Relaxed surfaces of Mg4CdSe5 (Cmc21)

Miller indices refer to the conventional cell with roughly a = 4.2 Å, b = 36.6 Å, c = 6.8 Å. A slab's termination, or an adsorbate's site, needn't be the most stable one. Unless it was free, the lattice is the bulk crystal's, which may come from another functional.

A (010) slab (2 Cd, 8 Mg and 10 Se atoms), relaxed in r2SCAN+rVV10 with the first 8 atoms held:
20
Lattice="4.2311 0 0 0 6.8473 0 0 0 30.2386" pbc="T T F"
Se 0 0.849 12.094
Mg 0 3.422 12.051
Mg 0 0.016 14.522
Se 0 4.297 14.459
Se 2.116 0.769 15.757
Cd 2.116 3.416 15.765
Mg 2.116 0.009 18.203
Se 2.116 4.283 18.263
Se 0 3.953 7.031
Cd 0 6.333 7.806
Mg 2.116 3.403 8.332
Se 2.116 0.808 8.529
Se 2.116 4.239 10.825
Mg 2.116 6.809 10.957
Se 0 0.818 19.419
Mg 0 3.386 19.378
Se 0 4.217 21.83
Mg 0 0.003 21.919
Mg 2.116 3.02 22.528
Se 2.116 0.66 23.159

A (150) slab (6 Cd, 24 Mg and 30 Se atoms), relaxed in r2SCAN+rVV10:
60
Lattice="6.8473 0 0 0 21.1344 0 0 0 23.0044" pbc="T T F"
Se 0.688 4.257 7.011
Se 0.809 12.628 6.985
Se 0.806 16.998 6.965
Se 0.797 0.012 7.061
Se 0.8 8.463 7.066
Cd 3.063 4.268 7.823
Mg 3.126 8.492 7.818
Mg 3.116 12.69 7.814
Mg 3.115 16.925 7.789
Mg 3.131 21.122 7.788
Cd 0.143 14.818 8.237
Mg 0.117 2.127 8.275
Mg 0.11 6.364 8.306
Mg 0.103 10.569 8.296
Mg 0.105 19.046 8.301
Se 4.361 2.095 8.436
Se 4.34 10.596 8.541
Se 4.284 14.811 8.535
Se 4.336 19.018 8.523
Se 4.354 6.41 8.565
Se 0.867 2.132 10.789
Se 0.954 6.343 10.797
Se 0.96 10.534 10.777
Se 0.965 14.867 10.824
Se 0.948 19.03 10.793
Cd 3.523 2.131 10.981
Mg 3.528 6.376 11.018
Mg 3.533 10.576 11.009
Mg 3.535 14.822 11.018
Mg 3.523 19.011 10.989
Mg 0.112 0.002 11.987
Mg 0.109 4.248 11.995
Mg 0.105 8.448 11.987
Cd 0.1 12.693 12.023
Mg 0.099 16.948 12.015
Se 4.384 4.29 12.228
Se 4.378 8.481 12.207
Se 4.29 12.692 12.216
Se 4.372 16.928 12.211
Se 4.388 21.092 12.18
Se 0.931 8.414 14.439
Se 0.86 0.013 14.47
Se 0.917 4.228 14.464
Se 0.913 16.941 14.481
Se 0.938 12.729 14.569
Mg 3.526 4.255 14.708
Mg 3.534 8.46 14.698
Mg 3.541 12.697 14.73
Mg 3.528 16.913 14.703
Cd 3.567 0.006 14.768
Mg 6.54 2.134 15.19
Mg 6.55 6.331 15.186
Cd 6.487 10.556 15.181
Mg 6.555 14.836 15.217
Mg 6.538 19.034 15.215
Se 4.223 6.361 15.939
Se 4.221 14.812 15.943
Se 4.232 2.196 16.019
Se 4.112 10.567 15.993
Se 4.229 18.96 16.039

A (010) slab (2 Cd, 8 Mg and 10 Se atoms), relaxed in r2SCAN+rVV10 with the first 8 atoms held:
20
Lattice="4.2311 0 0 0 6.8473 0 0 0 30.3126" pbc="T T F"
Se 0 0.769 12.086
Cd 0 3.416 12.094
Mg 0 0.009 14.532
Se 0 4.283 14.593
Se 2.116 0.852 15.722
Mg 2.116 3.425 15.763
Mg 2.116 0.001 18.148
Se 2.116 4.275 18.189
Se 0 4.081 7.049
Mg 0 6.422 7.751
Mg 2.116 3.404 8.277
Se 2.116 0.783 8.446
Se 2.116 4.257 10.756
Mg 2.116 6.818 10.902
Se 0 0.828 19.348
Mg 0 3.401 19.332
Se 0 4.155 21.796
Cd 0 0.032 21.928
Mg 2.116 2.991 22.532
Se 2.116 0.667 23.328

A (1 15 0) slab (10 Cd, 40 Mg and 50 Se atoms), relaxed in r2SCAN+rVV10:
100
Lattice="6.8473 0 0 0 36.6305 0 0 0 22.9675" pbc="T T F"
Se 4.27 2.345 6.954
Se 0.847 19.63 7.041
Se 0.756 5.085 7.109
Se 4.179 24.318 7.12
Se 0.85 27.137 7.102
Se 4.271 31.618 7.12
Se 0.844 34.302 7.114
Se 4.269 9.703 7.17
Se 0.849 12.356 7.171
Se 4.272 16.99 7.181
Mg 6.615 2.861 7.629
Mg 3.217 33.809 7.648
Cd 3.187 4.55 7.689
Mg 6.654 10.16 7.695
Mg 3.228 11.892 7.723
Mg 6.651 17.467 7.703
Mg 3.211 19.183 7.679
Cd 6.592 24.91 7.709
Mg 3.195 26.538 7.677
Mg 6.639 32.121 7.686
Cd 3.521 1.301 9.239
Se 0.838 1.293 9.316
Mg 0.099 6.155 9.318
Mg 3.524 8.591 9.323
Mg 0.093 13.454 9.331
Se 0.93 15.894 9.347
Mg 3.527 15.882 9.336
Cd 0.102 20.769 9.27
Mg 3.525 23.231 9.323
Mg 0.1 28.14 9.319
Mg 3.52 30.51 9.275
Mg 0.106 35.446 9.253
Se 4.362 35.408 9.251
Se 4.354 6.149 9.415
Se 0.924 8.6 9.363
Se 4.345 13.434 9.413
Se 4.267 20.759 9.365
Se 0.936 23.29 9.399
Se 4.346 28.061 9.356
Se 0.925 30.584 9.368
Se 4.353 31.708 11.42
Cd 3.49 34.219 11.441
Se 0.825 34.257 11.45
Mg 0.085 2.489 11.453
Se 4.341 2.485 11.495
Se 0.913 4.936 11.467
Mg 3.501 4.926 11.492
Mg 0.078 9.785 11.475
Se 4.337 9.775 11.501
Se 0.918 12.227 11.473
Mg 3.508 12.222 11.515
Cd 0.066 17.122 11.527
Se 4.249 17.085 11.518
Se 0.93 19.634 11.547
Mg 3.512 19.558 11.496
Se 4.336 24.421 11.494
Mg 0.08 24.469 11.497
Se 0.913 26.921 11.473
Mg 3.503 26.873 11.471
Mg 0.088 31.784 11.472
Se 0.921 1.278 13.555
Mg 3.517 1.257 13.637
Mg 0.1 6.12 13.644
Se 4.347 6.111 13.604
Se 0.93 8.562 13.552
Se 4.349 20.758 13.599
Mg 3.524 23.202 13.648
Se 0.923 23.281 13.611
Mg 0.101 28.111 13.644
Se 4.36 28.052 13.569
Se 0.844 30.582 13.603
Se 4.354 35.447 13.62
Mg 0.103 35.46 13.632
Mg 3.523 8.557 13.65
Cd 0.097 13.411 13.728
Se 4.262 13.418 13.652
Se 0.938 15.933 13.717
Mg 3.53 15.896 13.714
Mg 0.096 20.832 13.692
Cd 3.526 30.572 13.698
Mg 6.652 2.819 15.245
Mg 3.23 4.552 15.273
Cd 6.611 10.161 15.278
Mg 3.191 11.85 15.338
Mg 6.64 17.533 15.319
Mg 3.215 19.221 15.281
Mg 6.619 24.804 15.291
Cd 3.168 26.431 15.259
Mg 6.635 32.159 15.288
Mg 3.227 33.874 15.264
Se 4.273 2.355 15.797
Se 0.845 5.008 15.798
Se 0.848 19.724 15.847
Se 0.755 27.024 15.847
Se 0.848 34.351 15.786
Se 4.179 9.626 15.858
Se 4.268 17.04 15.853
Se 4.273 24.205 15.866
Se 4.271 31.712 15.927
Se 0.846 12.366 16.014

A (100) slab (10 Cd, 40 Mg and 50 Se atoms), relaxed in r2SCAN+rVV10:
100
Lattice="6.8473 0 0 0 36.5936 0 0 0 22.8423" pbc="T T F"
Se 4.264 12.298 6.95
Se 0.841 24.295 6.95
Se 0.865 2.206 7.054
Se 4.191 5.004 7.052
Se 0.841 9.667 7.081
Se 0.835 16.948 7.075
Se 4.258 19.645 7.075
Se 4.264 26.926 7.081
Se 0.767 31.589 7.052
Se 4.289 34.387 7.054
Mg 3.214 2.79 7.63
Cd 6.612 4.44 7.643
Mg 3.222 10.132 7.611
Mg 6.631 11.857 7.587
Mg 3.206 17.456 7.612
Mg 6.63 19.138 7.612
Mg 3.207 24.736 7.587
Mg 6.645 26.462 7.611
Cd 3.188 32.153 7.643
Mg 6.637 33.803 7.63
Mg 3.526 6.127 9.232
Mg 0.088 8.571 9.239
Cd 3.519 13.409 9.2
Mg 0.095 15.867 9.249
Mg 3.518 20.727 9.249
Cd 0.096 23.185 9.2
Mg 3.511 28.023 9.239
Mg 0.102 30.467 9.232
Mg 0.116 1.179 9.253
Se 4.366 1.269 9.311
Se 0.938 6.138 9.264
Se 4.338 8.578 9.293
Se 0.837 13.4 9.304
Se 4.345 15.937 9.301
Se 0.921 20.656 9.301
Se 4.261 23.194 9.304
Se 0.914 28.015 9.293
Se 4.362 30.456 9.264
Se 0.942 35.324 9.311
Mg 3.539 35.414 9.253
Se 0.937 2.355 11.421
Mg 3.525 2.457 11.421
Cd 0.082 4.884 11.421
Se 4.26 4.927 11.421
Se 0.904 9.728 11.421
Mg 3.489 9.735 11.421
Mg 0.079 12.176 11.421
Se 4.341 12.162 11.421
Se 0.903 17.047 11.421
Mg 3.491 17.097 11.421
Mg 0.068 19.496 11.421
Se 4.327 19.546 11.421
Se 0.918 24.432 11.421
Mg 3.503 24.417 11.421
Mg 0.066 26.858 11.421
Se 4.327 26.865 11.421
Se 0.836 31.667 11.421
Cd 3.506 31.709 11.421
Mg 0.101 34.136 11.421
Se 4.361 34.239 11.421
Se 4.366 1.269 13.531
Se 4.338 8.578 13.55
Se 0.837 13.4 13.539
Se 4.345 15.937 13.541
Se 0.921 20.656 13.541
Se 4.261 23.194 13.539
Se 0.914 28.015 13.55
Se 0.942 35.324 13.531
Mg 0.116 1.179 13.589
Se 0.938 6.138 13.578
Mg 3.526 6.127 13.61
Mg 0.088 8.571 13.603
Cd 3.519 13.409 13.643
Mg 0.095 15.867 13.593
Mg 3.518 20.727 13.593
Cd 0.096 23.185 13.643
Mg 3.511 28.023 13.603
Mg 0.102 30.467 13.61
Se 4.362 30.456 13.578
Mg 3.539 35.414 13.589
Mg 3.214 2.79 15.213
Cd 6.612 4.44 15.199
Mg 3.222 10.132 15.232
Mg 3.206 17.456 15.231
Mg 6.63 19.138 15.231
Mg 6.645 26.462 15.232
Cd 3.188 32.153 15.199
Mg 6.637 33.803 15.213
Mg 6.631 11.857 15.255
Mg 3.207 24.736 15.255
Se 0.865 2.206 15.788
Se 4.191 5.004 15.79
Se 0.841 9.667 15.761
Se 0.835 16.948 15.768
Se 4.258 19.645 15.768
Se 4.264 26.926 15.761
Se 0.767 31.589 15.79
Se 4.289 34.387 15.788
Se 4.264 12.298 15.893
Se 0.841 24.295 15.893

A (110) slab (6 Cd, 24 Mg and 30 Se atoms), relaxed in r2SCAN+rVV10:
60
Lattice="6.8473 0 0 0 18.4187 0 0 0 26.4467" pbc="T T F"
Se 0.822 2.714 7.023
Se 4.166 5.468 7.349
Mg 3.148 3.227 7.719
Cd 6.582 4.845 7.913
Se 0.834 10.133 7.927
Se 4.262 12.74 8.092
Mg 3.212 10.517 8.535
Mg 6.622 12.235 8.723
Se 0.839 17.318 8.716
Mg 0.112 1.307 9.027
Se 4.34 1.495 9.178
Mg 3.181 17.671 9.37
Mg 3.5 6.365 9.62
Se 0.917 6.35 9.713
Mg 0.071 8.769 9.919
Se 4.324 8.777 10.026
Cd 3.49 13.59 10.435
Se 0.821 13.581 10.606
Mg 0.088 16.056 10.765
Se 4.348 16.063 10.92
Se 0.932 2.342 11.298
Mg 3.511 2.442 11.456
Se 4.262 4.883 11.618
Cd 0.077 4.827 11.716
Se 0.911 9.698 12.202
Mg 3.488 9.664 12.299
Se 4.354 12.077 12.467
Mg 0.082 12.106 12.576
Se 0.926 16.949 13.058
Mg 3.505 16.975 13.172
Mg 0.082 0.957 13.275
Se 4.349 0.984 13.389
Mg 3.506 5.827 13.871
Se 0.93 5.856 13.98
Mg 0.065 8.269 14.147
Se 4.334 8.234 14.245
Cd 3.501 13.106 14.731
Se 0.839 13.05 14.829
Mg 0.088 15.491 14.991
Se 4.356 15.59 15.148
Se 0.924 1.869 15.527
Mg 3.511 1.877 15.682
Se 4.245 4.352 15.841
Cd 0.066 4.343 16.012
Se 0.9 9.156 16.421
Mg 3.494 9.164 16.528
Se 4.34 11.583 16.733
Mg 0.077 11.568 16.826
Mg 6.605 0.262 17.077
Se 0.917 16.437 17.269
Mg 3.535 16.625 17.42
Se 4.262 0.615 17.73
Mg 3.198 5.698 17.724
Mg 6.635 7.415 17.912
Se 0.839 5.193 18.355
Se 4.258 7.799 18.519
Cd 3.158 13.088 18.534
Mg 6.571 14.706 18.728
Se 0.742 12.464 19.098
Se 4.246 15.218 19.423

A (170) slab (8 Cd, 32 Mg and 40 Se atoms), relaxed in r2SCAN+rVV10 with the first 29 atoms held:
80
Lattice="6.8473 0 0 0 23.5389 0 0 0 27.76" pbc="T T F"
Se 4.283 3.488 11.413
Se 0.873 14.111 11.846
Mg 3.44 14.062 11.806
Mg 0.001 7.582 12.005
Se 4.275 7.613 12.031
Mg 3.422 18.205 12.438
Se 0.849 18.238 12.465
Se 4.192 11.77 12.673
Cd 6.84 11.764 12.668
Se 0.769 22.416 13.125
Cd 3.416 22.422 13.13
Se 4.272 15.948 13.333
Mg 6.845 15.982 13.36
Se 0.852 3.034 13.768
Mg 3.425 3.066 13.794
Mg 0.016 20.125 13.992
Se 4.297 20.076 13.952
Se 0.859 7.16 14.385
Mg 3.432 7.207 14.423
Mg 0.009 0.779 14.664
Se 4.283 0.826 14.702
Se 0.873 11.449 15.135
Mg 3.44 11.4 15.095
Mg 0.001 4.92 15.294
Se 4.275 4.952 15.32
Mg 3.422 15.543 15.727
Se 0.849 15.576 15.754
Se 4.192 9.108 15.962
Cd 6.84 9.102 15.957
Se 0.725 8.404 7.076
Se 0.716 12.543 7.637
Mg 3.092 8.179 7.766
Se 4.167 5.958 8.047
Se 0.709 16.828 8.327
Mg 6.553 6.569 8.396
Mg 3.056 12.425 8.357
Mg 0.023 10.315 8.613
Se 4.246 10.233 8.757
Mg 3.056 16.631 8.99
Se 0.713 20.905 9.075
Cd 0.101 14.475 9.288
Se 4.212 14.423 9.382
Se 0.625 1.548 9.646
Mg 3.076 20.787 9.669
Mg 0.054 18.633 9.997
Se 4.268 18.588 10.039
Cd 3.039 1.484 10.344
Se 0.825 5.671 10.502
Mg 3.421 5.719 10.451
Mg 0.064 22.796 10.626
Se 4.3 22.765 10.635
Se 0.835 9.829 11.06
Mg 3.411 9.856 11.18
Mg 0.014 3.338 11.32
Se 0.769 19.741 16.403
Cd 3.444 19.875 16.481
Mg 6.821 13.335 16.594
Se 4.247 13.284 16.662
Se 0.847 0.379 17.073
Mg 3.475 0.403 17.163
Se 4.258 17.434 17.233
Mg 6.841 17.464 17.33
Mg 6.514 21.718 17.485
Se 0.857 4.518 17.68
Mg 3.477 4.542 17.781
Mg 6.493 2.349 18.108
Se 4.157 21.7 18.178
Mg 3.477 8.707 18.449
Se 0.867 8.77 18.449
Se 4.134 2.282 18.731
Cd 6.417 6.535 18.714
Se 0.817 12.96 19.016
Mg 3.444 12.813 19.123
Se 4.013 6.416 19.41
Mg 6.487 10.757 19.403
Cd 3.068 16.497 19.378
Se 0.651 17.246 19.767
Se 4.136 10.565 20.036
Mg 6.478 14.99 20.018
Se 4.141 14.644 20.767

A (130) slab (6 Cd, 24 Mg and 30 Se atoms), relaxed in r2SCAN+rVV10:
60
Lattice="6.8473 0 0 0 19.3663 0 0 0 26.369" pbc="T T F"
Se 0.813 7.842 6.94
Se 0.812 3.536 7.747
Mg 3.156 8.032 7.734
Se 4.249 10.254 7.933
Mg 6.622 9.628 8.326
Mg 3.126 3.78 8.531
Cd 0.136 5.902 8.574
Se 0.809 18.857 8.628
Se 4.269 6.007 8.824
Se 0.721 14.722 9.357
Mg 3.138 19.028 9.354
Mg 0.108 1.786 9.451
Se 4.342 1.868 9.663
Cd 3.104 14.873 10.159
Mg 0.122 17.035 10.245
Mg 3.481 10.615 10.312
Se 0.892 10.604 10.398
Se 4.365 17.134 10.493
Se 0.938 6.543 11.09
Mg 0.078 12.975 11.064
Se 4.353 12.863 11.211
Mg 3.511 6.488 11.254
Se 0.947 2.258 11.887
Mg 0.082 8.78 12.026
Se 4.349 8.801 11.963
Mg 3.522 2.317 12.086
Cd 0.086 4.64 12.682
Se 0.952 17.487 12.699
Se 4.275 4.634 12.851
Mg 3.529 17.557 12.91
Mg 0.105 0.423 13.459
Se 0.851 13.346 13.518
Se 4.376 0.493 13.67
Cd 3.509 13.34 13.687
Mg 3.506 9.2 14.343
Mg 0.098 15.663 14.283
Se 0.925 9.178 14.406
Se 4.371 15.722 14.482
Mg 0.088 11.492 15.115
Se 0.929 5.117 15.158
Mg 3.502 5.004 15.305
Se 4.362 11.437 15.279
Se 0.942 0.846 15.876
Se 4.316 7.376 15.971
Mg 3.546 0.945 16.124
Mg 0.058 7.364 16.057
Cd 6.528 3.107 16.21
Se 0.919 16.112 16.706
Mg 3.532 16.194 16.918
Se 4.144 3.258 17.012
Mg 6.561 18.318 17.015
Se 0.845 11.973 17.545
Se 4.232 18.489 17.741
Cd 3.56 12.077 17.795
Mg 6.549 14.2 17.838
Mg 3.199 8.352 18.043
Se 0.825 7.726 18.436
Mg 6.58 9.948 18.635
Se 4.236 14.444 18.622
Se 4.237 10.137 19.429
